Relaxed surfaces of Mn2CoAl (F-43m)

Miller indices refer to the conventional cell with roughly a = 5.7 Å. A slab's termination, or an adsorbate's site, needn't be the most stable one. Unless it was free, the lattice is the bulk crystal's, which may come from another functional.

A (110) slab (5 Al, 5 Co and 10 Mn atoms, net moment 7.4 μB), relaxed in r2SCAN:
20
Lattice="4.1278 0 0 0 5.8375 0 0 0 22.5355" pbc="T T F"
Mn 0 0.026 7.031
Al 2.064 4.318 7.049
Mn 2.064 1.482 7.132
Co 0 2.965 7.184
Al 0 1.438 9.192
Mn 2.064 2.921 9.199
Mn 0 4.389 9.196
Co 2.064 5.82 9.19
Mn 2.064 1.444 11.268
Co 0 2.917 11.268
Al 2.064 4.38 11.268
Mn 0 5.834 11.268
Al 0 1.438 13.344
Mn 2.064 2.921 13.336
Mn 0 4.389 13.34
Co 2.064 5.82 13.345
Mn 2.064 1.482 15.404
Co 0 2.965 15.352
Mn 0 0.026 15.504
Al 2.064 4.318 15.487

A (110) slab with O added as an adsorbate (10 Al, 10 Co, 20 Mn and 1 O atoms, net moment 15 μB), relaxed in r2SCAN with the first 24 atoms held:
41
Lattice="4.1278 5.8375 0 -4.1278 5.8375 0 0 0 22.5355" pbc="T T F"
Mn 0 0.026 5.781
Al -2.064 4.318 5.799
Al 2.064 4.318 5.799
Mn 0 5.864 5.781
Co 0 2.965 5.934
Mn -2.064 7.319 5.882
Mn 2.064 7.319 5.882
Co 0 8.802 5.934
Al 0 1.438 7.942
Mn -2.064 2.921 7.949
Mn 2.064 2.921 7.949
Mn 0 4.389 7.946
Co -2.064 5.82 7.94
Co 2.064 5.82 7.94
Al 0 7.276 7.942
Mn 0 10.227 7.946
Co 0 2.917 10.018
Al -2.064 4.38 10.018
Al 2.064 4.38 10.018
Mn 0 5.834 10.018
Mn -2.064 7.282 10.018
Mn 2.064 7.282 10.018
Co 0 8.754 10.018
Mn 0 11.671 10.018
Co 2.064 5.829 12.043
Al -0.016 1.426 12.111
Mn -2.064 2.949 12.07
Mn 0.024 4.39 12.093
Co -2.064 5.812 12.135
Al 0.016 7.263 12.111
Mn -2.064 8.741 12.102
Mn -0.024 10.228 12.093
Co -0.011 2.936 14.079
Mn 2.064 7.379 14.063
Co 0.011 8.774 14.079
Mn -2.064 7.279 14.227
Al 2.064 4.142 14.33
Al -2.064 4.317 14.276
Mn 0.091 5.832 14.335
Mn 4.037 5.832 14.335
O 2.064 5.756 15.148

A (110) slab (10 Al, 10 Co and 20 Mn atoms, net moment 14.8 μB), relaxed in r2SCAN with the first 24 atoms held:
40
Lattice="4.1278 5.8375 0 -4.1278 5.8375 0 0 0 22.5355" pbc="T T F"
Mn 0 0.026 5.781
Al -2.064 4.318 5.799
Al 2.064 4.318 5.799
Mn 0 5.864 5.781
Co 0 2.965 5.934
Mn -2.064 7.319 5.882
Mn 2.064 7.319 5.882
Co 0 8.802 5.934
Al 0 1.438 7.942
Mn -2.064 2.921 7.949
Mn 2.064 2.921 7.949
Mn 0 4.389 7.946
Co -2.064 5.82 7.94
Co 2.064 5.82 7.94
Al 0 7.276 7.942
Mn 0 10.227 7.946
Co 0 2.917 10.018
Al -2.064 4.38 10.018
Al 2.064 4.38 10.018
Mn 0 5.834 10.018
Mn -2.064 7.282 10.018
Mn 2.064 7.282 10.018
Co 0 8.754 10.018
Mn 0 11.671 10.018
Al 0 1.438 12.094
Mn -2.064 2.921 12.085
Mn 2.064 2.921 12.086
Mn 0 4.39 12.091
Co -2.064 5.82 12.094
Co 2.064 5.82 12.094
Al 0 7.276 12.094
Mn 0 10.228 12.091
Co 0 2.965 14.102
Co 0 8.803 14.102
Al -2.064 4.32 14.234
Al 2.064 4.319 14.235
Mn -2.064 7.319 14.152
Mn 2.064 7.321 14.151
Mn 0 0.027 14.256
Mn 0 5.865 14.256

A (110) slab with Al3Co beyond the crystal's formula (8 Al, 6 Co and 10 Mn atoms, net moment 1.1 μB), relaxed in r2SCAN:
24
Lattice="4.1278 0 0 0 5.8375 0 0 0 24.5994" pbc="T T F"
Al 2.064 1.539 6.936
Al 2.064 4.295 7.053
Mn 0 5.832 7.073
Co 0 2.882 7.231
Co 2.064 0.017 9.168
Al 0 1.441 9.224
Mn 2.064 2.925 9.212
Mn 0 4.402 9.196
Mn 0 0.003 11.277
Mn 2.064 1.45 11.273
Co 0 2.922 11.259
Al 2.064 4.398 11.268
Co 2.064 0.003 13.341
Al 0 1.479 13.331
Mn 2.064 2.922 13.322
Mn 0 4.369 13.327
Mn 0 0.007 15.387
Mn 2.064 1.483 15.404
Co 0 2.936 15.432
Al 2.064 4.359 15.376
Co 2.064 5.801 17.368
Al 0 1.376 17.547
Mn 2.064 2.913 17.526
Al 0 4.458 17.664

A (110) slab with Al9Co3 beyond the crystal's formula (18 Al, 12 Co and 18 Mn atoms, net moment 13.4 μB), relaxed in r2SCAN:
48
Lattice="7.1495 0 0 2.3832 6.7406 0 0 0 24.5994" pbc="T T F"
Al 7.157 2.645 7.024
Mn 4.752 3.36 7.008
Al 4.878 5.866 7.023
Al 9.507 6.722 6.998
Al 4.644 0.872 7.08
Al 2.37 4.088 7.08
Co 2.252 1.593 7.197
Co 7.237 5.117 7.193
Mn 3.589 0.005 9.233
Al 1.174 0.83 9.242
Co 5.972 1.694 9.168
Mn 3.572 2.526 9.156
Mn 1.203 3.383 9.233
Al 5.952 4.208 9.183
Co 3.586 5.065 9.168
Mn 8.373 5.921 9.228
Mn 0.004 0.003 11.288
Al 4.785 0.851 11.276
Co 2.396 1.693 11.262
Mn 7.15 2.523 11.27
Mn 4.769 3.372 11.253
Al 2.395 4.226 11.28
Co 7.149 5.057 11.253
Mn 4.757 5.897 11.271
Mn 3.579 0.003 13.311
Al 1.211 0.851 13.324
Co 5.971 1.693 13.337
Mn 3.576 2.523 13.33
Mn 1.194 3.372 13.347
Al 5.969 4.226 13.32
Co 3.574 5.057 13.346
Mn 8.332 5.897 13.328
Mn 0.015 0.005 15.367
Al 4.748 0.83 15.357
Co 2.397 1.694 15.431
Mn 7.147 2.526 15.443
Mn 4.778 3.383 15.366
Al 2.377 4.208 15.417
Co 7.161 5.065 15.431
Mn 4.799 5.921 15.371
Co 5.827 1.593 17.402
Co 3.662 5.117 17.407
Al 1.069 0.872 17.52
Al 5.945 4.088 17.519
Al 3.583 2.645 17.575
Mn 8.327 3.36 17.591
Al 8.453 5.866 17.576
Al 5.932 6.722 17.601

A (110) slab with Al6Co2 beyond the crystal's formula (10 Al, 6 Co and 8 Mn atoms, net moment 11.8 μB), relaxed in r2SCAN:
24
Lattice="4.1278 0 0 0 5.8375 0 0 0 24.5994" pbc="T T F"
Al 0 5.804 6.972
Al 2.064 1.587 7.202
Co 0 2.915 7.161
Al 2.064 4.261 7.195
Co 2.064 0.004 9.152
Al 0 1.489 9.231
Mn 0 4.366 9.226
Mn 2.064 2.934 9.274
Mn 2.064 1.461 11.247
Al 2.064 4.368 11.249
Co 0 2.919 11.295
Mn 0 5.836 11.272
Co 2.064 0 13.304
Mn 2.064 2.917 13.328
Al 0 1.449 13.351
Mn 0 4.38 13.353
Mn 0 0.015 15.325
Mn 2.064 1.447 15.373
Co 0 2.923 15.447
Al 2.064 4.408 15.369
Al 0 1.342 17.405
Al 0 4.505 17.398
Co 2.064 5.833 17.439
Al 2.064 2.886 17.627

A (110) slab with Al4Mn4 beyond the crystal's formula (8 Al, 4 Co and 12 Mn atoms, net moment 7.8 μB), relaxed in r2SCAN:
24
Lattice="4.1278 0 0 0 5.8375 0 0 0 24.5994" pbc="T T F"
Al 0 2.929 6.695
Mn 0 0.061 7.066
Al 2.064 4.422 7.058
Mn 2.064 1.451 7.181
Al 0 1.45 9.22
Mn 2.064 2.914 9.204
Mn 0 4.351 9.155
Co 2.064 5.824 9.201
Mn 2.064 1.451 11.272
Co 0 2.914 11.263
Al 2.064 4.364 11.278
Mn 0 5.814 11.257
Al 0 1.445 13.322
Mn 2.064 2.896 13.342
Mn 0 4.369 13.327
Co 2.064 5.833 13.337
Mn 2.064 1.432 15.445
Co 0 2.906 15.399
Al 2.064 4.368 15.38
Mn 0 5.833 15.395
Mn 0 4.37 17.419
Al 0 1.503 17.542
Mn 2.064 2.98 17.533
Al 2.064 0.01 17.904

A (110) slab with Al4Mn4 beyond the crystal's formula (14 Al, 10 Co and 24 Mn atoms, net moment 16.8 μB), relaxed in r2SCAN:
48
Lattice="7.1495 0 0 2.3832 6.7406 0 0 0 24.5994" pbc="T T F"
Al 2.393 1.69 6.82
Al 4.808 0.773 7.038
Al 2.332 4.275 7.038
Mn 0.085 0.06 7.053
Mn 7.116 2.578 7.136
Mn 4.759 3.364 7.055
Mn 4.801 5.848 7.137
Co 7.181 5.078 7.201
Al 1.177 0.833 9.24
Co 5.944 1.68 9.191
Mn 3.56 2.517 9.172
Mn 8.339 3.374 9.187
Al 5.936 4.197 9.194
Co 3.563 5.042 9.193
Mn 8.364 5.915 9.2
Mn 5.959 6.737 9.185
Al 4.765 0.84 11.263
Co 2.383 1.684 11.263
Mn 7.139 2.525 11.267
Mn 4.753 3.361 11.261
Al 2.375 4.21 11.274
Co 7.145 5.054 11.259
Mn 4.758 5.887 11.266
Mn 9.523 6.734 11.283
Al 1.19 0.84 13.336
Co 5.958 1.684 13.337
Mn 3.564 2.525 13.332
Mn 8.328 3.361 13.339
Al 5.95 4.21 13.325
Co 3.57 5.054 13.34
Mn 8.332 5.887 13.333
Mn 5.948 6.734 13.316
Al 4.752 0.833 15.36
Co 2.37 1.68 15.409
Mn 7.135 2.517 15.427
Mn 4.765 3.374 15.412
Al 2.361 4.197 15.405
Co 7.138 5.042 15.407
Mn 4.789 5.915 15.4
Mn 2.384 6.737 15.414
Co 3.606 5.078 17.398
Mn 3.66 0.06 17.547
Mn 3.542 2.578 17.463
Mn 8.334 3.364 17.545
Mn 8.376 5.848 17.462
Al 1.234 0.773 17.561
Al 5.906 4.275 17.561
Al 5.967 1.69 17.779

A (110) slab with Al3Co beyond the crystal's formula (14 Al, 12 Co and 22 Mn atoms, net moment 10.3 μB), relaxed in r2SCAN:
48
Lattice="7.1495 0 0 2.3832 6.7406 0 0 0 24.5994" pbc="T T F"
Al 2.279 4.139 7.033
Al 4.829 5.943 6.962
Al 4.766 0.843 7.077
Mn 7.155 2.532 7.119
Mn 4.76 3.394 7.051
Mn 2.403 6.726 7.051
Co 2.409 1.665 7.205
Co 7.138 5.087 7.205
Mn 3.584 0.007 9.207
Al 1.172 0.829 9.202
Co 5.956 1.684 9.207
Mn 3.589 2.544 9.192
Mn 8.338 3.368 9.2
Al 5.939 4.2 9.203
Co 3.575 5.056 9.167
Mn 8.36 5.905 9.193
Mn 0 0 11.272
Al 4.774 0.848 11.277
Co 2.382 1.687 11.254
Mn 7.143 2.524 11.278
Mn 4.769 3.372 11.274
Al 2.394 4.221 11.26
Co 7.151 5.054 11.259
Mn 4.759 5.892 11.266
Mn 3.575 0 13.327
Al 1.199 0.848 13.323
Co 5.957 1.687 13.345
Mn 3.568 2.524 13.322
Mn 1.194 3.372 13.325
Al 5.968 4.221 13.339
Co 3.576 5.054 13.34
Mn 8.334 5.892 13.334
Mn 0.009 0.007 15.393
Al 4.747 0.829 15.397
Co 2.381 1.684 15.393
Mn 7.164 2.544 15.408
Mn 4.764 3.368 15.4
Al 2.364 4.2 15.396
Co 7.15 5.056 15.433
Mn 4.785 5.905 15.407
Co 5.984 1.665 17.395
Co 3.564 5.087 17.395
Al 1.192 0.843 17.522
Mn 3.581 2.532 17.481
Mn 8.334 3.394 17.548
Mn 5.978 6.726 17.549
Al 5.853 4.139 17.566
Al 8.404 5.943 17.637

A (110) slab with Al2Mn6 beyond the crystal's formula (6 Al, 4 Co and 14 Mn atoms, net moment 15.9 μB), relaxed in r2SCAN:
24
Lattice="4.1278 0 0 0 5.8375 0 0 0 24.5994" pbc="T T F"
Mn 0 2.961 6.799
Al 2.064 4.454 7.041
Mn 0 0.074 7.072
Mn 2.064 1.382 7.18
Al 0 1.45 9.222
Mn 2.064 2.917 9.159
Mn 0 4.369 9.188
Co 2.064 5.811 9.221
Mn 2.064 1.449 11.269
Co 0 2.909 11.266
Al 2.064 4.355 11.266
Mn 0 5.814 11.266
Al 0 1.436 13.334
Mn 2.064 2.895 13.334
Mn 0 4.368 13.331
Co 2.064 5.828 13.334
Mn 2.064 1.45 15.412
Co 0 2.892 15.379
Al 2.064 4.368 15.377
Mn 0 5.836 15.441
Mn 0 4.3 17.419
Mn 2.064 2.993 17.528
Al 0 1.535 17.559
Mn 2.064 0.042 17.801

A (110) slab with Al2Mn6 beyond the crystal's formula (12 Al, 10 Co and 26 Mn atoms, net moment 24.7 μB), relaxed in r2SCAN:
48
Lattice="5.8375 0 0 0 8.2555 0 0 0 24.5994" pbc="T T F"
Mn 2.973 4.127 6.78
Al 4.372 1.986 7.035
Mn 0.032 4.127 7.001
Al 4.372 6.267 7.047
Mn 1.439 2.012 7.139
Mn 0.071 8.254 7.087
Mn 1.439 6.24 7.151
Co 2.947 8.254 7.217
Al 1.445 0 9.235
Mn 4.392 -0.001 9.214
Mn 2.92 2.067 9.172
Co 5.819 2.068 9.197
Al 1.435 4.128 9.182
Mn 4.379 4.128 9.166
Mn 2.92 6.188 9.185
Co 5.819 6.187 9.21
Co 2.915 4.129 11.245
Mn 5.826 0 11.285
Mn 1.451 2.063 11.259
Al 4.368 2.06 11.258
Mn 5.822 4.128 11.255
Mn 1.448 6.192 11.275
Al 4.369 6.195 11.276
Co 2.914 8.254 11.278
Al 1.45 0.003 13.342
Mn 4.37 0 13.341
Mn 2.907 2.064 13.315
Co 5.832 2.065 13.322
Al 1.45 4.124 13.324
Mn 4.366 4.127 13.324
Mn 2.903 6.192 13.344
Co 5.834 6.191 13.354
Mn 1.473 2.065 15.385
Al 4.364 2.064 15.364
Mn 0.002 4.131 15.414
Co 2.901 4.132 15.389
Mn 1.461 6.191 15.433
Al 4.354 6.192 15.417
Mn 0.001 8.252 15.427
Co 2.9 8.251 15.402
Co 0.028 2.066 17.382
Mn 4.357 4.079 17.448
Mn 4.358 0.052 17.461
Mn 2.99 2.065 17.512
Al 1.453 0.078 17.565
Al 1.454 4.053 17.552
Mn 2.951 6.193 17.598
Mn 0.054 6.192 17.819

A (110) slab with Al8Mn6 beyond the crystal's formula (16 Al, 8 Co and 22 Mn atoms, net moment 23.4 μB), relaxed in r2SCAN:
46
Lattice="7.1495 0 0 2.3832 6.7406 0 0 0 28.7272" pbc="T T F"
Al 5.702 1.495 8.898
Al 3.68 5.133 8.947
Mn 3.305 2.553 9.141
Mn 8.269 5.621 9.14
Al 1.112 0.992 9.177
Al 6.064 4.081 9.177
Mn 5.876 6.68 9.156
Al 2.191 4.075 11.142
Mn 7.07 2.468 11.169
Mn 4.646 3.313 11.24
Mn 9.44 6.642 11.237
Al 4.645 0.754 11.335
Co 2.296 1.605 11.281
Co 7.042 4.992 11.283
Mn 4.686 5.839 11.314
Al 1.092 0.765 13.335
Co 5.872 1.617 13.321
Mn 3.483 2.454 13.346
Mn 8.237 3.295 13.29
Al 5.841 4.133 13.347
Co 3.447 4.968 13.307
Mn 8.231 5.825 13.347
Mn 5.848 6.659 13.36
Al 4.667 0.765 15.392
Co 2.298 1.617 15.406
Mn 7.058 2.454 15.381
Mn 4.662 3.295 15.437
Al 2.267 4.133 15.38
Co 7.022 4.968 15.42
Mn 4.656 5.825 15.38
Mn 9.422 6.659 15.368
Al 1.07 0.754 17.392
Co 5.871 1.605 17.446
Co 3.467 4.992 17.444
Mn 8.26 5.839 17.413
Mn 8.221 3.313 17.487
Mn 5.865 6.642 17.491
Mn 3.495 2.468 17.558
Al 5.766 4.075 17.585
Al 4.687 0.992 19.551
Mn 6.88 2.553 19.586
Al 2.489 4.081 19.55
Mn 4.694 5.621 19.587
Mn 9.451 6.68 19.571
Al 2.127 1.495 19.829
Al 7.255 5.133 19.78

A (110) slab with Al6Mn8 beyond the crystal's formula (14 Al, 8 Co and 24 Mn atoms, net moment 13.9 μB), relaxed in r2SCAN:
46
Lattice="7.1495 0 0 2.3832 6.7406 0 0 0 28.7272" pbc="T T F"
Al 5.952 1.68 8.885
Mn 3.728 0.111 9.095
Mn 8.215 3.28 9.126
Al 1.229 0.725 9.163
Mn 3.48 2.639 9.193
Al 5.864 4.29 9.165
Mn 8.409 5.77 9.194
Mn 4.672 5.833 11.1
Co 2.326 1.633 11.24
Al 2.302 4.154 11.244
Co 7.08 5.019 11.248
Al 4.708 0.803 11.342
Mn 7.079 2.477 11.287
Mn 4.721 3.323 11.279
Mn 9.464 6.708 11.278
Al 1.116 0.804 13.336
Mn 3.513 2.493 13.325
Mn 8.281 3.322 13.325
Co 3.526 5.021 13.284
Mn 8.275 5.843 13.34
Mn 5.864 6.681 13.319
Co 5.895 1.642 13.361
Al 5.91 4.165 13.352
Al 4.691 0.804 15.392
Co 2.321 1.642 15.366
Mn 7.088 2.493 15.403
Mn 4.706 3.322 15.403
Al 2.336 4.165 15.375
Co 7.101 5.021 15.443
Mn 4.7 5.843 15.387
Mn 9.439 6.681 15.408
Al 1.133 0.803 17.386
Mn 3.505 2.477 17.44
Mn 8.295 3.323 17.448
Mn 5.889 6.708 17.45
Co 5.901 1.633 17.487
Al 5.876 4.154 17.484
Co 3.505 5.019 17.479
Mn 8.247 5.833 17.627
Mn 7.054 2.639 19.535
Mn 4.834 5.77 19.533
Mn 0.153 0.111 19.632
Al 4.803 0.725 19.564
Mn 4.64 3.28 19.601
Al 2.29 4.29 19.562
Al 2.377 1.68 19.842
